Relaxed crystal structures

Mg3ZnSe4 (Pmn21), relaxed in r2SCAN+rVV10:
{"group": "Pmn2_1", "cell": {"a": 8.305, "b": 7.188, "c": 6.738}, "sites": [["Zn", "2a", 0, 0.8315, 0], ["Mg", "2a", 0, 0.1623, 0.4974], ["Mg", "4b", 0.2487, 0.3316, -0.0012], ["Se", "2a", 0, 0.8293, 0.3643], ["Se", "2a", 0, 0.1539, 0.879], ["Se", "4b", 0.2571, 0.3293, 0.3801]]}
